Relaxed crystal structures

MnSiO3 (R-3), relaxed in r2SCAN+U:
{"group": "R-3", "cell": {"a": 4.791, "c": 14.359}, "sites": [["Mn", "6c", 0, 0, 0.3639], ["Si", "6c", 0, 0, 0.1607], ["O", "18f", 0.3259, 0.0456, 0.2361]]}
